Relaxed structures from a DFT study of a free-standing 0.99 nm thick (110) film of CuAl2 (I4/mcm); 9 atomic layers, both faces Al-terminated and cut 1.35 Å above the next Al layer, with 4.9 N atoms/nm² adsorbed in an ordered layer on the top face

They can include metastable forms, forms that only their symmetry keeps from distorting, and reference structures, such as a clean host or a free molecule. Many lattices were held, and may come from another functional.

A film (10 Al, 4 Cu and 1 N atoms), relaxed in PBEsol:
15
Lattice="4.7938 0 0 2.3969 4.2391 0 0 0 23.5" pbc="T T F"
Al 4.737 0.782 7.587
Al 4.671 3.527 7.594
Al 2.334 2.167 8.827
Cu 3.524 0.043 9.718
Cu 1.126 0.049 9.783
Al 4.729 2.17 10.435
Al 2.335 0.839 11.839
Al 2.334 3.53 11.866
Al 4.841 2.208 13.148
Cu 3.559 0.161 13.934
Cu 1.174 0.06 13.962
Al 2.377 2.176 14.789
N 3.299 3.405 15.864
Al 4.754 0.721 16.209
Al 5.097 3.324 16.175

A film (10 Al, 4 Cu and 1 N atoms), relaxed in PBEsol:
15
Lattice="4.7938 0 0 2.3969 4.2391 0 0 0 23.5" pbc="T T F"
Al 4.852 0.685 7.541
Al 4.918 3.428 7.544
Al 2.469 2.059 8.777
Cu 3.677 4.176 9.669
Cu 6.077 4.173 9.732
Al 4.864 2.06 10.385
Al 2.494 0.715 11.791
Al 2.495 3.407 11.813
Al 4.805 2.082 13.096
Cu 1.29 0.033 13.883
Cu 6.072 4.177 13.911
Al 2.474 2.051 14.734
N 6.345 3.279 15.812
Al 4.549 3.195 16.127
Al 4.893 0.593 16.153

A film (10 Al, 4 Cu and 1 N atoms), relaxed in PBEsol:
15
Lattice="4.7938 0 0 2.3969 4.2391 0 0 0 23.5" pbc="T T F"
Al 4.838 0.765 7.543
Al 4.838 3.509 7.545
Al 2.434 2.14 8.776
Cu 1.248 0.016 9.7
Cu 3.645 0.026 9.7
Al 4.838 2.141 10.404
Al 2.492 0.799 11.823
Al 2.492 3.496 11.828
Al 4.879 2.154 13.121
Cu 1.299 0.133 13.934
Cu 6.093 4.176 13.937
Al 2.489 2.155 14.95
Al 4.77 0.65 16.162
Al 4.768 3.67 16.165
N 3.761 2.159 16.309

A film (10 Al, 4 Cu and 1 N atoms), relaxed in PBEsol:
15
Lattice="4.7938 0 0 2.3969 4.2391 0 0 0 23.5" pbc="T T F"
Al 4.782 0.749 7.468
Al 4.782 3.499 7.468
Al 2.405 2.124 8.699
Cu 1.193 0.017 9.629
Cu 5.987 4.232 9.629
Al 4.783 2.124 10.331
Al 2.39 0.775 11.754
Al 2.39 3.474 11.754
Al 4.84 2.124 13.047
Cu 3.62 0.108 13.863
Cu 3.62 4.14 13.863
Al 2.435 2.124 14.873
Al 4.951 0.611 16.093
Al 4.951 3.638 16.093
N 5.955 2.124 16.229

A film (10 Al, 4 Cu and 1 N atoms), relaxed in r2SCAN:
15
Lattice="4.7938 0 0 2.3969 4.2391 0 0 0 23.5" pbc="T T F"
Al 4.738 0.756 7.504
Al 4.738 3.493 7.504
Al 2.366 2.124 8.72
Cu 1.153 0.019 9.647
Cu 5.947 4.23 9.647
Al 4.741 2.124 10.298
Al 2.374 0.772 11.769
Al 2.374 3.477 11.769
Al 4.854 2.124 13.009
Cu 3.649 0.124 13.869
Cu 3.649 4.125 13.869
Al 2.453 2.124 14.794
Al 5.046 0.564 16.15
N 5.955 2.124 16.095
Al 5.046 3.684 16.15
